Relaxed surfaces of Sc5Zr11B30HgBi (P3m1)

Miller indices refer to the conventional cell with roughly a = 3.2 Å, c = 61.0 Å. A slab's termination, or an adsorbate's site, needn't be the most stable one. Unless it was free, the lattice is the bulk crystal's, which may come from another functional.

A (01-19) slab (120 B, 4 Bi, 4 Hg, 20 Sc and 44 Zr atoms), relaxed in r2SCAN with the first 112 atoms held:
192
Lattice="3.1737 0 0 -1.5869 65.813 0 0 0 29.6971" pbc="T T F"
B 0 6.381 11.945
Zr 1.587 8.371 12.127
B 0 64.583 12.066
Zr 0 0.772 12.243
B 1.587 17.969 12.188
B 1.587 57.008 12.173
B 0 10.357 12.31
B 0 49.401 12.292
B 1.587 2.751 12.429
B 1.587 41.795 12.411
Zr 0 58.987 12.358
B 0 34.192 12.529
Zr 1.587 51.387 12.475
B 1.587 60.988 12.536
Zr 0 43.781 12.594
Sc 1.587 36.192 12.706
B 0 53.377 12.657
B 1.587 45.77 12.776
B 0 38.158 12.897
B 0 18.313 13.037
B 1.587 10.702 13.159
Sc 1.587 20.277 13.23
B 0 3.095 13.278
Zr 0 12.688 13.342
Bi 1.587 29.93 13.269
B 0 22.27 13.41
B 0 61.333 13.384
Zr 1.587 5.079 13.462
B 1.587 14.676 13.524
B 1.587 53.721 13.506
B 0 7.069 13.643
B 0 46.114 13.625
Sc 1.587 63.303 13.574
B 1.587 38.503 13.746
Zr 0 55.711 13.687
Zr 1.587 48.103 13.807
B 0 65.272 13.764
Zr 0 40.499 13.925
B 1.587 57.697 13.871
Sc 1.587 33.012 13.996
B 0 50.09 13.99
B 1.587 42.483 14.109
B 0 34.897 14.22
B 1.587 22.622 14.256
B 0 15.021 14.373
Hg 1.587 27.067 14.43
B 1.587 7.414 14.492
Sc 0 24.487 14.488
Zr 1.587 17.006 14.556
B 1.587 65.616 14.613
Zr 0 9.404 14.674
B 0 19.002 14.735
B 0 58.041 14.72
Zr 1.587 1.805 14.79
B 1.587 50.434 14.839
B 1.587 11.39 14.857
Zr 1.587 60.02 14.905
B 0 3.784 14.976
B 0 42.828 14.958
Zr 0 52.42 15.022
B 1.587 35.225 15.076
Zr 1.587 44.814 15.141
B 0 62.021 15.082
B 1.587 54.41 15.204
Sc 0 37.225 15.253
B 0 46.803 15.323
B 1.587 39.191 15.444
B 1.587 19.346 15.584
B 0 11.735 15.706
B 1.587 4.128 15.825
Sc 0 21.31 15.777
Bi 0 30.963 15.816
Zr 1.587 13.721 15.889
B 1.587 62.366 15.931
Zr 0 6.112 16.009
B 1.587 23.303 15.957
B 0 15.709 16.071
B 0 54.754 16.053
Sc 0 64.336 16.121
B 1.587 8.102 16.19
B 1.587 47.147 16.172
Zr 1.587 56.744 16.234
B 0 0.492 16.311
B 0 39.536 16.293
Zr 0 49.136 16.354
B 0 58.73 16.418
Sc 0 34.045 16.543
Zr 1.587 41.532 16.472
B 1.587 51.123 16.537
B 0 43.516 16.656
B 0 23.655 16.803
B 1.587 35.93 16.767
B 1.587 16.054 16.92
B 0 8.447 17.039
Sc 1.587 25.52 17.035
Hg 0 28.1 16.977
Zr 0 18.039 17.103
B 1.587 0.837 17.16
Zr 1.587 10.437 17.221
Zr 0 2.838 17.337
B 1.587 20.035 17.282
B 1.587 59.074 17.266
B 0 12.423 17.404
B 0 51.467 17.386
B 1.587 4.817 17.523
B 1.587 43.861 17.505
Zr 0 61.053 17.452
B 0 36.258 17.623
Zr 1.587 53.453 17.569
B 1.587 63.054 17.629
Sc 1.587 38.258 17.8
B 0 55.443 17.751
Zr 0 41.843 7.57
B 1.587 43.632 7.812
B 0 36.353 8.121
B 0 44.06 8.48
B 1.587 36.539 8.561
Zr 1.587 46.056 8.71
Zr 0 38.585 8.848
B 1.587 40.52 9.035
B 0 47.898 9.016
B 0 32.935 9.526
B 1.587 48.352 9.678
Zr 0 65.629 9.757
B 0 40.843 9.861
Zr 0 50.362 9.916
B 0 1.609 9.982
B 1.587 33.099 9.967
Zr 1.587 42.778 10.103
Sc 0 35.191 10.174
B 0 44.772 10.218
B 1.587 52.217 10.207
B 1.587 37.18 10.34
B 0 60.171 10.314
B 1.587 2.056 10.665
B 1.587 60.335 10.761
Zr 0 4.068 10.918
B 0 52.666 10.883
Sc 0 62.389 11.04
B 1.587 45.121 11.055
Zr 1.587 54.703 11.145
B 1.587 5.919 11.23
B 0 37.523 11.174
B 1.587 64.292 11.246
Zr 0 47.073 11.291
Zr 1.587 39.502 11.377
B 1.587 49.063 11.431
Sc 0 31.889 11.549
B 0 56.551 11.453
B 0 41.467 11.583
B 1.587 33.835 11.701
B 0 20.396 18.105
B 0 5.275 18.244
B 1.587 12.768 18.265
Sc 1.587 22.343 18.319
Zr 0 14.765 18.405
B 0 63.346 18.449
B 0 24.317 18.505
B 1.587 55.905 18.466
Zr 1.587 7.122 18.552
B 1.587 16.721 18.644
Bi 1.587 32.138 18.678
Sc 1.587 65.249 18.655
B 0 9.165 18.811
Zr 0 57.756 18.777
B 1.587 1.49 18.934
B 1.587 59.768 19.03
Sc 1.587 35.223 19.177
B 1.587 24.664 19.343
B 0 1.654 19.381
B 1.587 9.617 19.488
B 0 17.078 19.482
Sc 0 26.606 19.506
Zr 1.587 19.083 19.592
Hg 1.587 29.17 19.671
B 0 60.215 19.714
Zr 0 11.469 19.783
B 0 21.049 19.834
Zr 1.587 62.009 19.938
B 1.587 13.491 20.012
B 1.587 21.391 20.638
B 0 13.949 20.678
Sc 0 23.396 20.879
Zr 1.587 15.79 20.989
B 1.587 25.398 20.993
B 0 17.807 21.211
Bi 0 33.692 21.42
B 0 25.827 21.677
B 1.587 18.255 21.873
Zr 0 20.047 22.111
Sc 1.587 27.388 22.306
Hg 0 30.077 22.43
